Relaxed structures from a DFT study of these cases:
- a Si dangling bond (backed by two O and one Si) with B in place of the Si near the interface of SiO2 on Si(110)
- a Si dangling bond (backed by two O and one Si) near the interface of SiO2 on Si(110)

They can include metastable forms and reference structures, such as a clean host or a free molecule. Learned potentials proposed many of the starting structures, and made any amorphous part.

A periodic cell (BH5O73Si151, charge -2), relaxed in r2SCAN:
230
Lattice="10.8886 0 0 0 11.5491 0 -0.1241 0.8352 31.0585" pbc="T T T"
Si 1.535 0.367 0.64
Si 1.552 4.148 0.558
Si 8.002 6.14 0.649
Si 7.965 2.216 0.655
Si 2.901 6.096 0.704
Si 1.476 7.95 0.702
Si 2.766 9.922 0.73
Si 2.938 2.255 0.794
Si 8.101 9.982 0.832
Si 6.667 0.27 0.869
Si 6.715 4.194 0.871
Si 6.723 8.091 0.871
Si 0.054 0.356 2.513
Si 9.544 2.26 2.456
Si 0.069 4.176 2.454
Si 9.561 6.104 2.464
Si 0.037 8.019 2.575
Si 9.582 9.969 2.639
Si 4.113 6.099 2.718
Si 4.038 9.945 2.715
Si 5.389 0.311 2.792
Si 4.094 2.269 2.811
Si 5.447 4.179 2.805
Si 5.426 8.051 2.791
Si 1.338 0.337 4.523
Si 8.222 2.245 4.465
Si 1.33 4.182 4.493
Si 8.227 6.094 4.47
Si 6.856 0.325 4.606
Si 2.677 2.26 4.636
Si 6.879 4.173 4.625
Si 2.694 6.097 4.575
Si 1.34 8.019 4.554
Si 6.868 8.021 4.62
Si 2.677 9.949 4.598
Si 8.216 9.95 4.572
Si 9.534 2.236 6.432
Si -0.007 4.16 6.436
Si 9.531 6.089 6.442
Si -0.002 0.308 6.465
Si 5.451 0.301 6.501
Si 4.088 2.236 6.517
Si 5.461 4.149 6.505
Si 4.088 6.074 6.481
Si -0.002 8.003 6.485
Si 5.453 7.994 6.505
Si 4.086 9.928 6.495
Si 9.538 9.936 6.508
Si 1.366 0.284 8.393
Si 6.799 0.286 8.424
Si 2.719 2.206 8.418
Si 8.157 2.207 8.354
Si 1.361 4.136 8.37
Si 6.804 4.137 8.425
Si 2.722 6.053 8.393
Si 8.154 6.06 8.362
Si 1.369 7.984 8.406
Si 6.797 7.986 8.434
Si 2.725 9.905 8.413
Si 8.154 9.906 8.409
Si 4.067 2.19 10.341
Si 9.515 2.188 10.278
Si -0.023 4.113 10.28
Si 5.424 4.11 10.33
Si 4.073 6.042 10.322
Si 9.515 6.047 10.287
Si -0.01 7.959 10.323
Si 5.425 7.963 10.348
Si 4.068 9.89 10.349
Si 9.519 9.885 10.325
Si -0.018 11.807 10.299
Si 5.421 11.81 10.326
Si 2.686 2.163 12.237
Si 8.14 2.159 12.185
Si 1.334 4.102 12.211
Si 6.787 4.096 12.243
Si 2.699 6.017 12.228
Si 8.142 6.02 12.201
Si 8.151 9.858 12.239
Si 1.336 11.785 12.234
Si 6.788 11.783 12.237
Si 1.334 7.944 12.268
Si 6.779 7.951 12.279
Si 2.698 9.861 12.27
Si 4.073 2.132 14.136
Si 9.521 2.138 14.081
Si -0.039 4.073 14.123
Si 4.069 6.014 14.141
Si 9.49 6.01 14.122
Si 5.408 4.064 14.155
Si -0.037 7.924 14.192
Si 5.398 7.94 14.206
Si 9.486 9.838 14.18
Si 4.026 9.853 14.228
Si -0.033 11.756 14.153
Si 5.416 11.761 14.152
Si 8.21 2.135 16.006
Si 1.439 4.046 15.963
Si 6.804 4.039 16.05
Si 2.688 6.01 16.032
Si 8.082 6.013 16.001
Si 2.751 2.101 16.063
Si 8.084 9.831 16.079
Si 1.303 11.788 16.096
Si 6.786 11.786 16.063
Si 1.264 7.912 16.175
Si 6.686 7.931 16.188
Si 2.646 9.836 16.169
Si 9.505 5.919 17.837
Si 9.623 2.278 17.908
Si 0.147 4.156 17.857
Si 4.04 5.905 17.942
Si 4.106 2.124 17.998
Si 5.462 4.037 17.981
Si 9.426 9.888 17.992
Si 5.444 11.739 17.989
Si 10.814 11.768 18.017
Si 5.256 7.883 18.138
Si 10.735 7.915 18.12
Si 3.968 9.924 18.151
O 8.56 2.693 19.112
O 8.566 5.461 19.134
H 3.219 2.148 19.204
O 0.935 4.354 19.324
O 3.174 5.774 19.344
O 6.415 11.659 19.331
O 6.345 4.071 19.395
O 8.538 10.037 19.394
O 0.83 11.561 19.394
O 6.06 7.631 19.588
O 3.114 10.243 19.558
Si 7.935 4.075 19.682
B 0.81 7.92 19.954
Si 1.873 5.357 20.181
Si 1.712 10.569 20.313
Si 7.418 10.807 20.255
O 1.13 6.754 20.592
O 1.031 9.107 20.593
Si 6.066 8.158 21.102
O 6.634 9.671 21.112
O 8.293 4.037 21.241
O 8.059 11.857 21.316
O 2.325 4.599 21.538
O 1.83 11.326 21.743
O 4.584 8.212 21.778
O 6.917 7.172 22.094
O 2.891 2.092 22.269
O 4.808 3.931 22.314
Si 3.206 3.669 22.499
O 6.509 1.996 22.729
Si 8.671 4.577 22.688
O 9.139 6.14 22.738
Si 7.615 0.824 22.78
Si 1.955 0.921 22.885
Si 5.988 3.406 23.312
O 9.893 3.714 23.28
Si 8.063 7.247 23.252
O 0.571 1.603 23.39
Si 4.415 8.327 23.382
O 8.377 8.846 23.402
O 7.268 4.385 23.509
O 8.894 1.302 23.62
O 6.932 11.147 23.555
O 3.187 9.284 23.762
Si 10.125 2.272 23.982
O 4.081 6.855 23.992
O 5.794 8.89 24.04
O 2.846 3.977 24.06
Si 7.197 9.695 24.167
O 2.617 11.782 24.205
H 0.378 9.165 24.634
O 0.768 10.042 24.648
O 5.292 3.272 24.778
O 7.835 6.827 24.822
Si 2.366 10.271 24.75
Si 3.849 3.776 25.326
Si 3.58 6.697 25.528
O 10.112 2.522 25.591
O 1.981 6.977 25.627
O 7.617 9.914 25.714
O 10.285 7.184 25.917
O 9.09 4.892 26.13
O 3.954 5.219 26.066
Si 8.812 6.486 26.074
O 3.274 2.661 26.321
O 2.882 10.051 26.276
H 6.724 12.253 26.255
O 4.344 7.838 26.368
Si 0.799 7.055 26.727
Si 9.473 3.447 26.761
Si 6.806 10.88 26.753
O 5.337 10.266 26.913
Si 4.084 9.287 27.052
O 8.134 2.822 27.429
O 8.131 7.064 27.415
O 1.386 1.321 27.599
O 0.875 5.767 27.668
O 1.029 8.318 27.693
Si 2.665 2.288 27.758
O 10.496 3.595 28.009
O 7.51 10.858 28.205
O 9.883 12.039 28.355
O 2.196 3.654 28.496
O 9.713 9.436 28.518
Si 0.81 4.48 28.625
O 3.885 8.941 28.62
O 3.758 1.503 28.658
O 7.385 4.99 28.698
Si 7.458 3.392 28.794
Si 7.425 6.588 28.789
Si 0.557 12.139 28.777
O 5.935 2.876 28.858
O 5.918 7.184 28.855
Si 0.387 9.196 28.877
O 1.137 10.632 28.924
Si 8.95 10.818 28.894
Si 4.783 8.043 29.643
Si 4.824 2.095 29.726
O 8.32 2.963 30.103
O 8.313 7.027 30.079
O 0.692 1.354 30.196
O 0.586 4.9 30.165
O 0.517 8.533 30.336
O 3.78 7.051 30.434
O 8.855 10.922 30.491
O 5.562 0.942 30.576
O 5.553 9.044 30.642
H 3.568 10.761 30.632
O 4.025 3.091 30.711
H 5.634 5.085 30.793

A periodic cell (BH5O73Si151, charge +2), relaxed in r2SCAN:
230
Lattice="10.8886 0 0 0 11.5491 0 -0.1241 0.8352 31.0585" pbc="T T T"
Si 1.521 4.101 0.523
Si 1.502 0.32 0.596
Si 7.932 2.158 0.621
Si 7.963 6.085 0.625
Si 2.875 6.045 0.671
Si 1.437 7.902 0.659
Si 2.732 9.868 0.691
Si 6.626 0.213 0.837
Si 2.914 2.202 0.76
Si 6.672 4.139 0.842
Si 6.682 8.045 0.845
Si 8.078 9.929 0.796
Si 9.507 2.206 2.427
Si 0.039 4.115 2.428
Si 9.52 6.048 2.443
Si 0.027 0.295 2.487
Si 0.007 7.955 2.548
Si 9.546 9.915 2.615
Si 4.074 6.051 2.694
Si 3.992 9.89 2.685
Si 5.352 0.246 2.77
Si 4.052 2.214 2.788
Si 5.411 4.116 2.78
Si 5.395 7.993 2.775
Si 8.197 2.191 4.442
Si 1.301 0.287 4.499
Si 1.294 4.134 4.467
Si 8.203 6.039 4.453
Si 1.303 7.97 4.53
Si 6.822 0.277 4.579
Si 2.65 2.201 4.623
Si 6.841 4.13 4.6
Si 2.67 6.038 4.558
Si 6.835 7.978 4.601
Si 2.651 9.89 4.583
Si 8.196 9.896 4.555
Si 9.508 2.203 6.412
Si -0.021 4.119 6.425
Si 9.506 6.056 6.428
Si -0.016 0.266 6.455
Si 5.441 0.271 6.488
Si 4.066 2.209 6.5
Si 5.45 4.118 6.496
Si 4.066 6.05 6.466
Si -0.016 7.961 6.478
Si 5.442 7.965 6.499
Si 4.064 9.904 6.476
Si 9.515 9.903 6.493
Si 1.353 0.281 8.383
Si 6.787 0.278 8.412
Si 2.72 2.195 8.42
Si 8.16 2.189 8.356
Si 1.346 4.13 8.361
Si 6.791 4.129 8.419
Si 2.723 6.04 8.396
Si 8.157 6.042 8.368
Si 1.353 7.978 8.402
Si 6.784 7.978 8.43
Si 2.724 9.89 8.415
Si 8.156 9.888 8.415
Si 4.071 2.203 10.344
Si 9.519 2.201 10.283
Si -0.003 4.119 10.295
Si 5.441 4.115 10.345
Si 4.073 6.054 10.328
Si 9.518 6.058 10.296
Si 0.006 7.966 10.34
Si 9.522 9.9 10.333
Si 0.002 11.812 10.318
Si 5.44 11.812 10.342
Si 5.443 7.966 10.364
Si 4.07 9.901 10.355
Si 8.164 2.187 12.211
Si 1.353 4.133 12.227
Si 8.168 6.047 12.225
Si 2.713 2.188 12.263
Si 6.803 4.13 12.26
Si 2.726 6.044 12.251
Si 1.355 7.979 12.285
Si 6.8 7.987 12.296
Si 2.726 9.889 12.295
Si 8.179 9.888 12.266
Si 1.353 11.818 12.255
Si 6.802 11.816 12.256
Si 9.546 2.191 14.106
Si 9.521 6.064 14.146
Si 4.097 2.187 14.165
Si 0 4.117 14.151
Si 5.447 4.111 14.189
Si 4.103 6.07 14.163
Si 0.006 7.968 14.225
Si 5.443 7.987 14.234
Si 9.518 9.89 14.206
Si 0.004 11.805 14.185
Si 5.451 11.809 14.186
Si 4.055 9.905 14.254
Si 8.251 2.188 16.039
Si 1.474 4.11 15.991
Si 8.122 6.064 16.028
Si 2.79 2.157 16.104
Si 6.838 4.097 16.085
Si 2.731 6.065 16.056
Si 8.127 9.883 16.111
Si 1.338 11.847 16.128
Si 6.824 11.845 16.09
Si 1.3 7.968 16.21
Si 6.726 7.99 16.217
Si 2.686 9.89 16.204
Si 9.658 2.332 17.949
Si 0.187 4.209 17.897
Si 9.537 5.974 17.874
Si 4.144 2.177 18.041
Si 5.496 4.092 18.029
Si 4.07 5.96 17.977
Si 9.461 9.935 18.035
Si 5.49 11.79 18.029
Si -0.036 11.816 18.064
Si 5.298 7.931 18.176
Si 10.777 7.961 18.152
Si 4.01 9.975 18.188
O 8.57 2.753 19.109
O 8.588 5.512 19.143
H 3.243 2.187 19.232
O 0.982 4.407 19.338
O 6.476 11.705 19.336
O 6.376 4.134 19.426
O 3.191 5.842 19.353
O 8.562 10.065 19.41
O 0.887 11.604 19.407
O 6.096 7.665 19.601
O 3.152 10.285 19.57
Si 7.967 4.13 19.729
B 0.851 7.962 19.997
Si 1.914 5.401 20.227
Si 7.449 10.837 20.295
Si 1.757 10.614 20.353
O 1.155 6.792 20.621
O 1.07 9.154 20.607
Si 6.087 8.181 21.133
O 6.637 9.704 21.108
O 8.354 4.08 21.264
O 8.097 11.882 21.337
O 2.378 4.626 21.55
O 4.597 8.22 21.777
O 1.877 11.364 21.764
O 6.953 7.195 22.093
O 2.936 2.118 22.277
O 4.85 3.957 22.334
Si 3.251 3.69 22.525
O 6.547 2.019 22.736
Si 8.712 4.603 22.732
Si 7.647 0.844 22.81
O 9.168 6.168 22.771
Si 2.003 0.956 22.919
Si 6.021 3.421 23.338
O 9.933 3.733 23.306
Si 8.081 7.269 23.274
O 0.615 1.632 23.402
Si 4.415 8.336 23.389
O 8.385 8.867 23.433
O 7.302 4.399 23.53
O 8.936 1.314 23.631
O 6.956 11.166 23.57
O 3.181 9.288 23.758
Si 10.163 2.284 23.995
O 4.092 6.859 23.99
O 5.795 8.911 24.031
O 2.873 3.992 24.078
Si 7.197 9.713 24.19
O 2.658 11.798 24.227
H 0.365 9.214 24.55
O 0.765 10.083 24.617
Si 2.364 10.282 24.745
O 5.317 3.273 24.799
O 7.821 6.834 24.833
Si 3.876 3.782 25.344
Si 3.59 6.692 25.525
O 10.14 2.516 25.606
O 1.988 6.955 25.621
O 7.579 9.923 25.747
O 10.279 7.152 25.915
O 9.063 4.871 26.129
O 3.98 5.224 26.084
Si 8.804 6.467 26.069
H 6.678 0.715 26.29
O 3.282 2.667 26.334
O 2.849 10.04 26.28
O 4.344 7.842 26.366
Si 0.8 7.027 26.707
Si 9.463 3.432 26.751
Si 6.761 10.888 26.777
Si 4.053 9.28 27.05
O 5.296 10.276 26.966
O 8.122 2.794 27.414
O 8.127 7.031 27.423
O 1.367 1.293 27.582
Si 2.644 2.264 27.744
O 0.884 5.746 27.668
O 1.014 8.291 27.682
O 10.462 3.582 28.023
O 7.468 10.854 28.236
O 9.857 12.014 28.343
O 2.169 3.608 28.526
O 9.68 9.407 28.514
Si 0.792 4.456 28.605
O 3.839 8.903 28.621
O 3.719 1.461 28.66
O 7.362 4.95 28.736
Si 0.532 12.108 28.744
Si 7.444 3.351 28.77
Si 7.406 6.55 28.772
Si 0.357 9.165 28.848
O 5.926 2.824 28.865
O 5.9 7.145 28.862
O 1.106 10.602 28.94
Si 8.924 10.793 28.874
Si 4.747 8 29.611
Si 4.802 2.041 29.7
O 8.299 2.911 30.096
O 8.284 6.994 30.084
O 0.656 1.32 30.179
O 0.555 4.872 30.159
O 0.48 8.486 30.316
O 3.759 6.998 30.427
O 8.85 10.892 30.489
O 5.521 0.877 30.567
O 5.498 8.993 30.648
H 3.556 10.715 30.615
O 4.026 3.033 30.724
H 5.577 5.025 30.78

A periodic cell (BH5O73Si151), relaxed in r2SCAN:
230
Lattice="10.8886 0 0 0 11.5491 0 -0.1241 0.8352 31.0585" pbc="T T T"
Si 1.526 4.102 0.538
Si 1.504 0.318 0.617
Si 7.929 2.162 0.634
Si 7.961 6.086 0.637
Si 2.87 6.051 0.683
Si 1.44 7.901 0.675
Si 2.728 9.871 0.707
Si 6.633 0.211 0.843
Si 2.908 2.204 0.774
Si 8.072 9.927 0.81
Si 6.676 4.137 0.852
Si 6.687 8.039 0.856
Si 9.51 2.203 2.436
Si 0.035 4.119 2.438
Si 9.524 6.043 2.449
Si 0.019 0.3 2.497
Si 0 7.96 2.555
Si 9.548 9.91 2.622
Si 4.077 6.044 2.701
Si 3.999 9.886 2.696
Si 5.351 0.252 2.772
Si 4.057 2.209 2.794
Si 5.407 4.122 2.787
Si 5.389 7.996 2.777
Si 1.302 0.283 4.51
Si 8.193 2.198 4.453
Si 1.296 4.129 4.478
Si 8.197 6.044 4.46
Si 1.306 7.966 4.535
Si 6.826 0.273 4.582
Si 2.644 2.208 4.624
Si 6.844 4.123 4.601
Si 2.663 6.046 4.561
Si 6.837 7.972 4.6
Si 2.645 9.899 4.584
Si 8.19 9.902 4.56
Si 9.51 2.197 6.42
Si 10.86 4.128 6.43
Si 9.507 6.052 6.431
Si -0.023 0.276 6.458
Si 5.435 0.277 6.485
Si 4.068 2.205 6.499
Si 5.443 4.125 6.494
Si 4.068 6.044 6.463
Si -0.023 7.969 6.477
Si 5.437 7.971 6.495
Si 4.066 9.899 6.473
Si 9.517 9.898 6.495
Si 1.357 0.274 8.38
Si 6.787 0.274 8.409
Si 2.714 2.202 8.414
Si 8.149 2.199 8.355
Si 1.349 4.125 8.36
Si 6.79 4.125 8.415
Si 2.717 6.047 8.391
Si 8.146 6.052 8.366
Si 1.358 7.971 8.395
Si 6.784 7.973 8.424
Si 2.719 9.897 8.409
Si 8.146 9.897 8.409
Si 4.07 2.199 10.337
Si 9.519 2.197 10.275
Si -0.012 4.127 10.287
Si 5.432 4.125 10.337
Si 4.074 6.05 10.32
Si 9.517 6.054 10.287
Si 0 7.973 10.327
Si 4.073 9.896 10.344
Si 9.525 9.894 10.321
Si -0.006 11.821 10.306
Si 5.43 11.822 10.332
Si 5.435 7.975 10.355
Si 2.703 2.198 12.25
Si 8.157 2.194 12.199
Si 1.35 4.131 12.217
Si 6.803 4.127 12.247
Si 2.717 6.052 12.24
Si 8.162 6.054 12.217
Si 8.174 9.895 12.249
Si 1.352 11.814 12.24
Si 6.804 11.81 12.241
Si 1.355 7.976 12.27
Si 6.801 7.983 12.282
Si 2.719 9.898 12.277
Si 4.098 2.183 14.146
Si 9.546 2.188 14.092
Si -0.008 4.123 14.14
Si 4.1 6.068 14.149
Si 9.52 6.062 14.136
Si 5.44 4.117 14.171
Si -0.001 7.975 14.207
Si 5.435 7.994 14.217
Si 4.056 9.903 14.232
Si 9.516 9.887 14.187
Si -0.002 11.81 14.166
Si 5.446 11.816 14.165
Si 8.245 2.193 16.022
Si 1.475 4.106 15.975
Si 2.724 6.069 16.042
Si 8.117 6.072 16.019
Si 2.786 2.162 16.081
Si 6.84 4.097 16.064
Si 8.119 9.889 16.092
Si 1.339 11.845 16.11
Si 6.821 11.843 16.073
Si 1.3 7.966 16.188
Si 6.723 7.989 16.199
Si 2.681 9.893 16.183
Si 9.659 2.331 17.926
Si 0.182 4.209 17.873
Si 9.539 5.97 17.857
Si 4.145 2.179 18.017
Si 5.496 4.096 17.999
Si 4.07 5.958 17.956
Si 9.459 9.936 18.009
Si -0.041 11.819 18.039
Si 5.482 11.793 18.008
Si 10.771 7.966 18.131
Si 5.289 7.933 18.155
Si 4.007 9.975 18.165
O 8.584 2.751 19.108
O 8.597 5.513 19.144
H 3.251 2.204 19.215
O 0.977 4.398 19.326
O 3.198 5.83 19.345
O 6.457 11.701 19.333
O 6.378 4.13 19.404
O 8.563 10.073 19.396
O 0.871 11.603 19.398
O 6.086 7.661 19.592
O 3.149 10.291 19.558
Si 7.967 4.128 19.705
B 0.846 7.959 19.969
Si 1.909 5.397 20.2
Si 1.749 10.611 20.328
Si 7.444 10.836 20.272
O 1.155 6.79 20.599
O 1.071 9.148 20.593
Si 6.086 8.181 21.116
O 6.646 9.699 21.103
O 8.325 4.076 21.254
O 8.085 11.88 21.328
O 2.365 4.628 21.539
O 4.6 8.227 21.776
O 1.864 11.357 21.752
O 6.944 7.193 22.09
O 2.916 2.116 22.271
O 4.835 3.95 22.326
Si 3.234 3.69 22.51
O 6.531 2.01 22.736
Si 8.694 4.594 22.716
Si 7.634 0.837 22.798
O 9.157 6.158 22.765
Si 1.985 0.947 22.903
Si 6.006 3.415 23.329
O 9.915 3.724 23.294
Si 8.074 7.263 23.268
O 0.597 1.622 23.397
Si 4.419 8.335 23.385
O 8.385 8.86 23.427
O 7.288 4.392 23.525
O 8.918 1.308 23.629
O 6.946 11.158 23.562
O 3.189 9.293 23.759
Si 10.146 2.279 23.99
O 4.083 6.859 23.984
O 5.798 8.9 24.037
O 2.859 3.991 24.066
Si 7.198 9.707 24.184
O 2.643 11.796 24.216
H 0.37 9.199 24.591
O 0.769 10.071 24.621
Si 2.367 10.282 24.745
O 5.3 3.271 24.79
O 7.82 6.831 24.83
Si 3.857 3.778 25.334
Si 3.579 6.692 25.519
O 10.127 2.518 25.6
O 1.977 6.958 25.615
O 7.593 9.923 25.737
O 10.273 7.157 25.918
O 9.063 4.873 26.128
O 3.964 5.221 26.072
Si 8.798 6.468 26.074
H 6.687 0.707 26.285
O 3.265 2.663 26.322
O 2.859 10.044 26.278
O 4.336 7.838 26.36
Si 0.794 7.029 26.713
Si 9.458 3.432 26.756
Si 6.773 10.881 26.774
O 5.308 10.264 26.945
Si 4.058 9.277 27.052
O 8.12 2.793 27.417
O 8.118 7.033 27.422
O 1.363 1.297 27.585
Si 2.643 2.264 27.745
O 0.879 5.743 27.661
O 1.018 8.292 27.682
O 10.466 3.583 28.018
O 7.478 10.847 28.229
O 9.858 12.013 28.353
O 2.172 3.616 28.511
O 9.688 9.408 28.503
O 3.728 1.465 28.646
Si 0.793 4.458 28.613
O 3.85 8.905 28.618
O 7.36 4.949 28.713
Si 7.439 3.351 28.779
Si 7.401 6.549 28.781
Si 0.534 12.111 28.758
O 5.918 2.83 28.858
O 5.894 7.143 28.857
Si 0.363 9.167 28.856
O 1.112 10.604 28.926
Si 8.929 10.788 28.886
Si 4.75 8.001 29.625
Si 4.8 2.045 29.706
O 8.295 2.912 30.097
O 8.284 6.984 30.083
O 0.665 1.323 30.185
O 0.561 4.876 30.159
O 0.483 8.494 30.319
O 3.753 7.003 30.426
O 8.848 10.872 30.493
O 5.527 0.884 30.562
O 5.511 8.998 30.643
H 3.543 10.705 30.622
O 4.009 3.032 30.715
H 5.588 5.031 30.782

A periodic cell (BH5O73Si151), relaxed in HSE06:
230
Lattice="10.8886 0 0 0 11.5491 0 -0.1241 0.8352 31.0585" pbc="T T T"
Si 1.51 0.317 0.646
Si 1.527 4.1 0.55
Si 7.928 2.169 0.66
Si 2.869 6.053 0.694
Si 7.957 6.09 0.651
Si 1.441 7.903 0.695
Si 2.73 9.87 0.74
Si 2.909 2.205 0.796
Si 8.058 9.933 0.822
Si 6.625 0.221 0.863
Si 6.675 4.141 0.876
Si 6.68 8.04 0.87
Si 0.032 4.122 2.447
Si 0.016 0.301 2.515
Si 9.51 2.205 2.456
Si 9.521 6.045 2.461
Si -0.005 7.962 2.567
Si 9.544 9.912 2.629
Si 4.075 6.044 2.712
Si 4 9.887 2.721
Si 5.349 0.254 2.792
Si 4.061 2.213 2.812
Si 5.407 4.126 2.808
Si 5.385 7.996 2.792
Si 1.301 0.285 4.521
Si 8.193 2.2 4.466
Si 1.293 4.132 4.484
Si 8.197 6.046 4.469
Si 1.304 7.967 4.544
Si 6.828 0.274 4.594
Si 2.641 2.211 4.634
Si 6.846 4.125 4.616
Si 2.66 6.048 4.569
Si 6.838 7.973 4.609
Si 2.641 9.9 4.601
Si 8.189 9.902 4.567
Si 9.511 2.199 6.428
Si 10.859 4.13 6.434
Si 9.508 6.053 6.436
Si -0.025 0.277 6.465
Si 5.434 0.279 6.491
Si 4.068 2.206 6.502
Si 5.442 4.127 6.501
Si 4.068 6.046 6.466
Si -0.024 7.971 6.483
Si 5.436 7.972 6.499
Si 4.067 9.9 6.482
Si 9.517 9.899 6.498
Si 1.358 0.275 8.381
Si 6.787 0.276 8.41
Si 2.713 2.204 8.414
Si 8.148 2.201 8.357
Si 1.35 4.127 8.359
Si 6.791 4.126 8.417
Si 2.717 6.049 8.391
Si 8.146 6.053 8.366
Si 1.359 7.973 8.395
Si 6.785 7.975 8.425
Si 2.719 9.899 8.412
Si 8.145 9.899 8.408
Si 4.071 2.201 10.332
Si 9.52 2.198 10.272
Si -0.011 4.129 10.282
Si 5.431 4.126 10.333
Si 4.075 6.052 10.316
Si 9.519 6.056 10.281
Si 0 7.975 10.323
Si 4.075 9.898 10.342
Si 9.526 9.896 10.315
Si -0.006 11.823 10.302
Si 5.43 11.824 10.329
Si 5.435 7.976 10.352
Si 2.702 2.199 12.24
Si 8.157 2.196 12.191
Si 1.351 4.133 12.209
Si 6.805 4.129 12.238
Si 2.717 6.054 12.232
Si 8.163 6.056 12.206
Si 8.175 9.897 12.24
Si 1.353 11.815 12.231
Si 6.807 11.811 12.233
Si 1.357 7.978 12.261
Si 6.804 7.985 12.274
Si 2.719 9.9 12.27
Si 4.101 2.184 14.129
Si 9.548 2.189 14.079
Si -0.007 4.126 14.127
Si 4.103 6.072 14.135
Si 9.522 6.065 14.12
Si 5.439 4.12 14.155
Si 0 7.977 14.193
Si 5.437 7.997 14.206
Si 4.058 9.904 14.22
Si 9.518 9.888 14.174
Si -0.002 11.812 14.153
Si 5.447 11.818 14.153
Si 8.245 2.195 16.006
Si 1.483 4.108 15.955
Si 6.844 4.1 16.039
Si 2.727 6.073 16.026
Si 8.116 6.076 15.998
Si 2.791 2.163 16.06
Si 8.118 9.89 16.074
Si 1.345 11.848 16.089
Si 6.823 11.844 16.058
Si 1.3 7.968 16.171
Si 6.722 7.99 16.188
Si 2.68 9.894 16.164
Si 0.189 4.216 17.85
Si 9.541 5.972 17.831
Si 9.668 2.337 17.901
Si 4.073 5.956 17.938
Si 4.153 2.18 17.99
Si 5.503 4.095 17.971
Si 9.46 9.944 17.988
Si -0.036 11.823 18.013
Si 5.481 11.79 17.989
Si 5.286 7.935 18.145
Si 10.766 7.97 18.109
Si 4 9.977 18.146
O 8.605 2.754 19.089
O 8.604 5.51 19.113
H 3.26 2.208 19.185
O 0.978 4.407 19.302
O 3.201 5.82 19.323
O 6.448 11.69 19.316
O 6.392 4.123 19.366
O 8.572 10.099 19.374
O 0.868 11.604 19.373
O 3.139 10.295 19.534
O 6.075 7.668 19.582
Si 7.977 4.127 19.677
B 0.846 7.962 19.943
Si 1.911 5.399 20.178
Si 1.741 10.613 20.306
Si 7.445 10.841 20.254
O 1.165 6.797 20.567
O 1.067 9.149 20.562
Si 6.098 8.182 21.107
O 6.667 9.692 21.082
O 8.325 4.083 21.226
O 8.07 11.887 21.315
O 2.36 4.634 21.52
O 1.84 11.356 21.731
O 4.619 8.232 21.778
O 6.958 7.198 22.079
O 2.868 2.118 22.247
O 4.814 3.919 22.308
Si 3.212 3.682 22.492
O 6.518 1.993 22.742
Si 8.676 4.585 22.696
Si 7.621 0.824 22.79
O 9.15 6.143 22.761
Si 1.955 0.942 22.886
Si 5.987 3.402 23.314
O 9.882 3.703 23.282
Si 8.078 7.254 23.266
O 0.57 1.607 23.395
Si 4.433 8.338 23.383
O 8.396 8.847 23.429
O 7.263 4.388 23.487
O 6.94 11.135 23.54
O 8.9 1.288 23.629
O 3.222 9.316 23.75
Si 10.121 2.266 23.988
O 2.849 3.983 24.048
O 4.062 6.873 23.981
O 5.818 8.876 24.04
Si 7.209 9.696 24.178
O 2.632 11.802 24.193
H 0.414 9.174 24.567
O 0.795 10.05 24.616
Si 2.387 10.289 24.735
O 5.286 3.272 24.776
O 7.831 6.823 24.828
Si 3.845 3.778 25.317
Si 3.565 6.697 25.514
O 10.099 2.516 25.595
O 1.966 6.961 25.629
O 7.607 9.934 25.723
O 10.268 7.142 25.944
O 3.951 5.222 26.048
O 9.047 4.867 26.136
Si 8.791 6.462 26.084
H 6.676 0.706 26.271
O 3.254 2.67 26.314
O 2.889 10.057 26.264
O 4.327 7.833 26.358
Si 0.791 7.035 26.732
Si 9.455 3.433 26.762
Si 6.785 10.883 26.763
O 5.332 10.245 26.946
Si 4.073 9.275 27.048
O 8.103 7.026 27.428
O 8.131 2.797 27.451
O 1.38 1.298 27.614
Si 2.653 2.276 27.746
O 0.89 5.764 27.694
O 1.009 8.306 27.691
O 10.483 3.597 28.002
O 7.502 10.864 28.208
O 9.878 12.017 28.384
O 2.181 3.628 28.503
O 9.696 9.419 28.533
O 3.751 1.492 28.64
Si 0.803 4.463 28.619
O 3.866 8.906 28.614
O 7.367 4.953 28.737
Si 7.451 3.359 28.809
Si 7.398 6.55 28.795
Si 0.552 12.111 28.784
O 5.933 2.842 28.894
O 5.89 7.136 28.873
Si 0.369 9.175 28.874
O 1.124 10.604 28.946
Si 8.935 10.799 28.898
Si 4.749 8.002 29.632
Si 4.803 2.061 29.723
O 8.303 2.929 30.13
O 8.274 6.988 30.099
O 0.684 1.314 30.212
O 0.573 4.859 30.169
O 0.496 8.503 30.334
O 3.744 7.017 30.436
O 8.815 10.883 30.499
O 5.519 0.899 30.586
O 3.997 3.035 30.728
O 5.511 8.99 30.655
H 3.547 10.706 30.657
H 5.584 5.03 30.809
